Relaxed structures from a DFT study of Al on N's site in AlN (P63mc)

They can include metastable forms, forms that only their symmetry keeps from distorting, and reference structures, such as a clean host or a free molecule. Many lattices were held, and may come from another functional. Learned potentials proposed many of the starting structures, and made any amorphous part.

A supercell with the defect (81 Al and 79 N atoms, charge +1, net moment 3 μB), relaxed in HSE06:
160
Lattice="-12.4285 0 0 6.2142 -5.3817 9.9579 -1.5536 13.4542 0" pbc="T T T"
Al -12.434 1.779 0.011
Al -9.31 1.775 0
Al -6.217 1.797 0.018
Al -3.11 1.804 0.025
Al -4.661 4.481 0.006
Al -6.201 7.167 0.005
Al -3.121 7.168 0.005
Al -7.764 9.88 0.018
Al -1.556 9.88 0.015
Al -12.424 12.561 0.013
Al -9.322 12.558 0.018
Al -6.208 12.563 0.003
Al -3.117 12.556 0.001
Al -10.874 6.28 1.647
N -10.874 4.404 1.759
N -9.252 7.218 1.759
N -0.068 7.217 1.758
N -10.871 -0.903 1.905
N -7.768 -0.903 1.913
N -4.656 -0.889 1.905
N -1.561 -0.898 1.901
N -9.316 1.783 1.898
N -6.217 1.797 1.915
N -3.108 1.803 1.918
N -0.001 1.784 1.905
N -7.777 4.489 1.9
N -4.661 4.482 1.908
N -1.543 4.49 1.9
N -6.21 7.173 1.897
N -3.112 7.174 1.897
N -10.875 9.852 1.895
N -7.764 9.873 1.909
N -4.661 9.87 1.899
N -1.555 9.871 1.905
Al -10.872 0.889 2.487
Al -7.764 0.891 2.495
Al -4.66 0.903 2.498
Al -1.56 0.894 2.489
Al -9.328 3.58 2.473
Al -6.219 3.59 2.498
Al -3.102 3.594 2.5
Al 0.008 3.582 2.475
Al -7.77 6.287 2.475
Al -4.661 6.277 2.483
Al -1.551 6.288 2.475
Al -9.316 8.966 2.479
Al -6.211 8.968 2.482
Al -3.11 8.971 2.483
Al -0.006 8.966 2.48
Al -10.875 11.65 2.493
Al -7.759 11.668 2.491
Al -4.665 11.662 2.492
Al -1.557 11.666 2.483
Al -10.878 6.271 4.036
N -9.322 -1.806 4.391
N -6.191 -1.769 4.394
N -3.117 -1.793 4.397
N -0.013 -1.769 4.381
N -7.747 0.873 4.396
N -4.658 0.909 4.405
N -1.579 0.882 4.393
N 1.556 0.88 4.389
N -9.294 3.512 4.381
N -0.027 3.514 4.383
N -6.221 3.588 4.402
N -3.1 3.594 4.403
N -7.702 6.29 4.384
N -4.661 6.275 4.379
N -1.619 6.293 4.384
N -9.277 9.031 4.387
N -6.206 8.97 4.387
N -3.114 8.976 4.389
N -0.047 9.033 4.389
Al -7.765 -0.916 4.967
Al -4.652 -0.877 4.989
Al -1.566 -0.9 4.969
Al 1.554 -0.911 4.977
Al -9.298 1.732 4.973
Al -0.023 1.733 4.97
Al -6.212 1.794 4.986
Al -3.11 1.802 4.986
Al -7.781 4.49 4.977
Al -4.661 4.489 4.966
Al -1.54 4.493 4.979
Al -6.167 7.182 4.981
Al -3.154 7.185 4.981
Al -7.728 9.912 4.973
Al -4.663 9.869 4.974
Al -1.591 9.92 4.981
Al 1.553 9.858 4.989
Al 1.555 4.166 5.124
Al -9.06 7.332 5.123
Al -0.264 7.335 5.127
N -6.209 -3.593 6.871
N -3.106 -3.599 6.871
N -0.004 -3.582 6.883
N 3.106 -3.594 6.89
N -7.775 -0.91 6.862
N -4.657 -0.889 6.912
N -1.548 -0.905 6.862
N 1.553 -0.902 6.878
N -6.211 1.792 6.909
N -3.11 1.795 6.909
N 0.004 1.788 6.868
N 3.104 1.788 6.87
N -7.782 4.493 6.875
N -4.661 4.5 6.861
N -1.539 4.495 6.877
N -6.21 7.176 6.883
N -3.109 7.177 6.882
N 1.554 4.433 6.959
N -9.282 7.201 6.959
N -0.041 7.204 6.961
Al -6.23 -1.804 7.442
Al -3.086 -1.811 7.44
Al -7.785 0.876 7.439
Al -1.537 0.88 7.44
Al -6.214 3.614 7.434
Al -3.106 3.616 7.435
Al 1.552 6.278 7.44
Al 0.001 -1.791 7.474
Al 3.102 -1.796 7.47
Al -4.659 0.9 7.487
Al 1.553 0.889 7.467
Al -0.024 3.566 7.509
Al 3.131 3.566 7.509
Al -7.743 6.271 7.512
Al -4.659 6.285 7.476
Al -1.578 6.272 7.515
Al -6.212 8.969 7.472
Al -3.106 8.969 7.476
Al -0.006 9.004 7.519
Al 3.109 8.999 7.514
N -6.247 -1.821 9.328
N -3.072 -1.824 9.327
N -1.517 0.878 9.325
N 4.624 0.878 9.325
N -6.22 3.633 9.322
N -3.101 3.634 9.323
N -4.661 -4.484 9.371
N -1.545 -4.492 9.374
N 1.554 -4.47 9.4
N 4.652 -4.478 9.396
N 0.003 -1.797 9.374
N 3.103 -1.794 9.371
N 1.553 0.892 9.366
N -0.011 3.58 9.392
N 3.118 3.581 9.391
N -7.764 6.284 9.394
N -4.659 6.287 9.373
N -1.557 6.282 9.397
N 1.551 6.277 9.354
N -4.66 0.898 9.486
Al -4.659 -1.022 9.836
Al -6.321 1.858 9.834
Al -3 1.859 9.835
Al -4.661 4.495 9.949
Al -1.547 -0.904 9.952
Al 4.653 -0.903 9.952
Al 1.552 4.488 9.955

A supercell with the defect (81 Al and 79 N atoms, charge +1, net moment 1 μB), relaxed in HSE06:
160
Lattice="-12.4285 0 0 6.2142 -5.3817 9.9579 -1.5536 13.4542 0" pbc="T T T"
Al -12.434 1.778 0.011
Al -9.31 1.774 0.001
Al -6.217 1.797 0.019
Al -3.11 1.804 0.026
Al -4.661 4.481 0.007
Al -6.2 7.167 0.006
Al -3.12 7.168 0.006
Al -7.764 9.88 0.018
Al -1.556 9.879 0.015
Al -12.424 12.56 0.013
Al -9.322 12.558 0.019
Al -6.208 12.562 0.002
Al -3.118 12.555 0
Al -10.869 6.277 1.646
N -10.874 4.4 1.76
N -9.249 7.219 1.76
N -0.065 7.215 1.765
N -10.871 -0.903 1.906
N -7.768 -0.903 1.914
N -4.656 -0.888 1.904
N -1.561 -0.898 1.901
N -9.315 1.781 1.899
N -6.217 1.797 1.916
N -3.107 1.803 1.919
N -0.001 1.782 1.905
N -7.777 4.489 1.901
N -4.661 4.482 1.909
N -1.544 4.49 1.901
N -6.208 7.173 1.897
N -3.111 7.174 1.898
N -10.875 9.853 1.896
N -7.763 9.874 1.909
N -4.661 9.87 1.898
N -1.555 9.871 1.905
Al -10.872 0.889 2.487
Al -7.764 0.891 2.496
Al -4.66 0.903 2.498
Al -1.561 0.893 2.49
Al -9.327 3.578 2.474
Al -6.219 3.589 2.499
Al -3.102 3.593 2.501
Al 0.007 3.58 2.476
Al -7.768 6.287 2.476
Al -4.66 6.277 2.485
Al -1.552 6.287 2.477
Al -9.315 8.968 2.479
Al -6.21 8.968 2.482
Al -3.11 8.971 2.483
Al -0.006 8.967 2.482
Al -10.875 11.65 2.494
Al -7.758 11.668 2.491
Al -4.665 11.661 2.492
Al -1.558 11.666 2.483
Al -10.881 6.273 4.034
N -9.322 -1.806 4.391
N -6.191 -1.769 4.395
N -3.117 -1.794 4.398
N -0.014 -1.768 4.381
N -7.746 0.873 4.397
N -4.658 0.909 4.406
N -1.58 0.882 4.393
N 1.556 0.879 4.39
N -9.293 3.511 4.382
N -0.029 3.513 4.383
N -6.221 3.587 4.403
N -3.101 3.593 4.404
N -7.701 6.29 4.385
N -4.66 6.275 4.38
N -1.621 6.292 4.385
N -9.276 9.034 4.387
N -6.206 8.97 4.387
N -3.114 8.976 4.39
N -0.047 9.034 4.39
Al -7.765 -0.916 4.968
Al -4.652 -0.877 4.99
Al -1.566 -0.9 4.969
Al 1.554 -0.911 4.978
Al -9.298 1.732 4.974
Al -0.023 1.732 4.971
Al -6.211 1.793 4.987
Al -3.111 1.801 4.987
Al -7.781 4.489 4.978
Al -4.662 4.489 4.967
Al -1.54 4.493 4.979
Al -6.167 7.182 4.982
Al -3.155 7.185 4.982
Al -7.727 9.913 4.973
Al -4.663 9.869 4.975
Al -1.592 9.92 4.981
Al 1.553 9.858 4.989
Al 1.554 4.167 5.122
Al -9.061 7.333 5.121
Al -0.263 7.335 5.128
N -6.209 -3.593 6.872
N -3.106 -3.599 6.871
N -0.005 -3.581 6.884
N 3.106 -3.594 6.891
N -7.775 -0.91 6.862
N -4.657 -0.889 6.914
N -1.548 -0.905 6.863
N 1.552 -0.902 6.879
N -6.21 1.791 6.911
N -3.11 1.795 6.911
N 0.004 1.788 6.869
N 3.104 1.787 6.871
N -7.781 4.493 6.876
N -4.661 4.499 6.862
N -1.539 4.495 6.877
N -6.21 7.176 6.883
N -3.11 7.177 6.883
N 1.554 4.432 6.957
N -9.281 7.202 6.957
N -0.044 7.206 6.964
Al -6.23 -1.804 7.443
Al -3.086 -1.811 7.441
Al -7.784 0.876 7.441
Al -1.537 0.879 7.441
Al -6.214 3.613 7.435
Al -3.106 3.616 7.435
Al 1.551 6.279 7.433
Al 0 -1.791 7.475
Al 3.102 -1.796 7.471
Al -4.659 0.9 7.488
Al 1.553 0.889 7.468
Al -0.024 3.566 7.508
Al 3.131 3.566 7.509
Al -7.743 6.271 7.512
Al -4.66 6.284 7.477
Al -1.579 6.272 7.516
Al -6.212 8.969 7.473
Al -3.106 8.969 7.476
Al -0.006 9.005 7.52
Al 3.109 8.999 7.514
N -6.248 -1.822 9.329
N -3.072 -1.824 9.328
N -1.517 0.877 9.326
N 4.625 0.878 9.327
N -6.219 3.632 9.324
N -3.101 3.634 9.324
N -4.661 -4.484 9.372
N -1.545 -4.492 9.374
N 1.554 -4.47 9.401
N 4.651 -4.478 9.396
N 0.003 -1.796 9.375
N 3.103 -1.794 9.372
N 1.554 0.891 9.366
N -0.011 3.58 9.391
N 3.118 3.581 9.391
N -7.764 6.283 9.394
N -4.659 6.286 9.374
N -1.557 6.282 9.397
N 1.55 6.277 9.351
N -4.659 0.897 9.489
Al -4.659 -1.025 9.836
Al -6.32 1.857 9.839
Al -2.997 1.86 9.836
Al -1.547 -0.904 9.953
Al 4.653 -0.903 9.953
Al -4.661 4.495 9.951
Al 1.553 4.488 9.954
